Relaxed point defects in HfSe2S (P21/m)

Each is one defect in a periodic cell, named by the atoms that it adds and removes. Nearby atoms may have rearranged, and its site needn't be the most stable one. Unless it was free, the lattice is the bulk crystal's, which may come from another functional.

One interstitial Hf atom (Hf13S12Se24, charge -1, atomic moments summing to 0.8 μB), relaxed in HSE06:
49
Lattice="4.0303 0 9.2386 10.5045 0 -0.0275 0 11.0134 0" pbc="T T T"
Hf 0.228 8.251 0.305
Se 4.739 2.741 1.596
Se 10.01 2.731 1.62
Se 1.891 2.782 1.637
Se 7.135 2.769 1.596
Se 7.12 6.424 1.594
Se 1.916 6.551 1.622
Se 1.92 9.998 1.617
Se 7.117 10.107 1.586
Se 4.645 6.425 1.656
Se 4.64 10.081 1.661
Se 9.705 6.385 1.751
Se 9.708 10.102 1.76
Hf 5.938 0.902 3.214
Hf 11.212 0.894 3.243
Hf 5.934 4.609 3.219
Hf 5.916 8.263 3.206
Hf 11.204 4.619 3.254
Hf 11.175 8.264 3.347
S 3.318 0.881 4.194
S 8.603 0.918 4.179
S 3.316 4.626 4.199
S 8.602 4.59 4.184
S 3.309 8.258 4.232
S 8.581 8.259 4.207
S 5.951 2.755 5.019
S 11.227 2.754 5.013
S 5.988 6.399 5.002
S 5.988 10.128 4.997
S 11.238 6.392 5.08
S 11.238 10.138 5.077
Hf 3.339 2.751 5.937
Hf 8.595 2.751 5.946
Hf 8.643 6.449 6.001
Hf 3.357 6.457 6.042
Hf 3.349 10.064 6.037
Hf 8.642 10.073 5.994
Se 5.027 8.274 7.14
Se 4.549 0.933 7.616
Se 7.413 0.915 7.599
Se 9.8 0.946 7.608
Se 12.666 0.937 7.601
Se 4.555 4.593 7.622
Se 7.418 4.583 7.604
Se 9.806 4.571 7.603
Se 12.671 4.552 7.601
Se 7.537 8.264 7.613
Se 9.919 8.266 7.558
Se 12.703 8.244 7.798

One interstitial Hf atom (Hf13S12Se24, charge -2, atomic moments summing to 1.4 μB), relaxed in HSE06:
49
Lattice="4.0303 0 9.2386 10.5045 0 -0.0275 0 11.0134 0" pbc="T T T"
Hf 0.219 8.24 0.331
Se 4.737 2.743 1.594
Se 10.014 2.739 1.63
Se 1.89 2.78 1.644
Se 7.136 2.765 1.596
Se 7.123 6.42 1.609
Se 1.929 6.568 1.63
Se 1.921 9.985 1.617
Se 7.123 10.102 1.602
Se 4.635 6.426 1.661
Se 4.633 10.078 1.663
Se 9.689 6.391 1.759
Se 9.7 10.108 1.761
Hf 5.934 0.893 3.212
Hf 11.211 0.853 3.229
Hf 5.932 4.623 3.212
Hf 11.209 4.673 3.231
Hf 5.907 8.255 3.195
Hf 11.16 8.258 3.321
S 3.322 0.871 4.198
S 8.599 0.913 4.181
S 3.322 4.634 4.204
S 8.601 4.596 4.186
S 3.312 8.258 4.24
S 8.575 8.257 4.21
S 5.951 2.756 5.013
S 11.228 2.759 4.984
S 5.989 6.398 5.006
S 5.988 10.125 4.998
S 11.241 6.397 5.095
S 11.239 10.134 5.086
Hf 3.332 2.752 5.926
Hf 8.606 2.754 5.934
Hf 3.357 6.466 6.047
Hf 8.653 6.452 5.999
Hf 3.352 10.054 6.043
Hf 8.652 10.068 5.991
Se 5.027 8.272 7.156
Se 4.55 0.943 7.612
Se 7.417 0.914 7.593
Se 12.667 0.935 7.598
Se 9.804 0.956 7.606
Se 12.673 4.549 7.601
Se 4.556 4.588 7.618
Se 7.421 4.578 7.603
Se 9.81 4.568 7.604
Se 7.532 8.262 7.598
Se 9.922 8.267 7.559
Se 12.703 8.243 7.798

One interstitial Hf atom (Hf13S12Se24, charge -4, atomic moments summing to 1.4 μB), relaxed in HSE06:
49
Lattice="4.0303 0 9.2386 10.5045 0 -0.0275 0 11.0134 0" pbc="T T T"
Hf 0.239 8.257 0.387
Se 1.887 2.755 1.624
Se 4.745 2.761 1.584
Se 7.134 2.754 1.592
Se 10.015 2.755 1.598
Se 7.119 6.413 1.625
Se 1.936 6.568 1.633
Se 1.944 9.953 1.635
Se 7.109 10.108 1.606
Se 4.651 6.418 1.672
Se 4.653 10.103 1.652
Se 9.658 6.42 1.825
Se 9.66 10.085 1.818
Hf 11.201 0.806 3.182
Hf 5.934 0.875 3.207
Hf 5.937 4.631 3.218
Hf 11.203 4.694 3.195
Hf 5.908 8.267 3.175
Hf 11.167 8.264 3.338
S 3.326 0.863 4.181
S 8.589 0.909 4.171
S 3.331 4.63 4.223
S 8.592 4.583 4.204
S 8.571 8.273 4.235
S 3.324 8.272 4.261
S 11.227 2.751 4.932
S 5.944 2.752 4.995
S 5.99 6.411 5.012
S 5.986 10.117 4.994
S 11.237 6.388 5.094
S 11.239 10.137 5.084
Hf 3.324 2.701 5.947
Hf 8.608 2.705 5.964
Hf 3.369 6.474 6.046
Hf 8.644 6.456 5.996
Hf 8.652 10.109 6.031
Hf 3.361 10.102 6.082
Se 5.024 8.278 7.188
Se 7.336 0.921 7.545
Se 4.639 0.934 7.556
Se 9.905 0.951 7.553
Se 12.572 0.953 7.551
Se 4.559 4.571 7.614
Se 7.411 4.587 7.595
Se 9.815 4.556 7.603
Se 12.661 4.567 7.586
Se 7.53 8.267 7.608
Se 9.925 8.256 7.562
Se 12.713 8.26 7.804

One interstitial Hf atom (Hf13S12Se24, charge -3, atomic moments summing to 0.7 μB), loosely relaxed in HSE06:
49
Lattice="4.0303 0 9.2386 10.5045 0 -0.0275 0 11.0134 0" pbc="T T T"
Hf 0.235 8.256 0.38
Se 10.009 2.745 1.607
Se 1.889 2.768 1.625
Se 4.741 2.754 1.604
Se 7.137 2.758 1.606
Se 7.128 6.417 1.614
Se 1.93 6.575 1.631
Se 1.942 9.969 1.64
Se 7.109 10.106 1.607
Se 4.653 6.418 1.667
Se 4.644 10.101 1.656
Se 9.66 6.405 1.813
Se 9.663 10.089 1.821
Hf 11.202 0.816 3.187
Hf 5.935 0.867 3.208
Hf 5.942 4.646 3.21
Hf 11.204 4.695 3.195
Hf 5.908 8.263 3.167
Hf 11.168 8.263 3.336
S 3.329 0.865 4.2
S 8.589 0.91 4.19
S 3.328 4.64 4.205
S 8.592 4.597 4.192
S 3.32 8.258 4.24
S 8.571 8.258 4.215
S 5.948 2.757 5.003
S 11.226 2.755 4.955
S 5.992 6.413 5.01
S 5.988 10.114 5.005
S 11.238 6.387 5.093
S 11.239 10.14 5.091
Hf 3.328 2.753 5.908
Hf 8.606 2.753 5.926
Hf 3.367 6.475 6.042
Hf 8.645 6.461 5.997
Hf 3.363 10.048 6.039
Hf 8.646 10.057 5.99
Se 5.024 8.271 7.18
Se 4.549 0.939 7.603
Se 7.42 0.911 7.59
Se 9.804 0.944 7.6
Se 12.67 0.929 7.591
Se 4.555 4.589 7.608
Se 7.424 4.585 7.597
Se 9.81 4.572 7.598
Se 12.676 4.562 7.593
Se 7.526 8.264 7.605
Se 9.923 8.262 7.557
Se 12.705 8.246 7.786
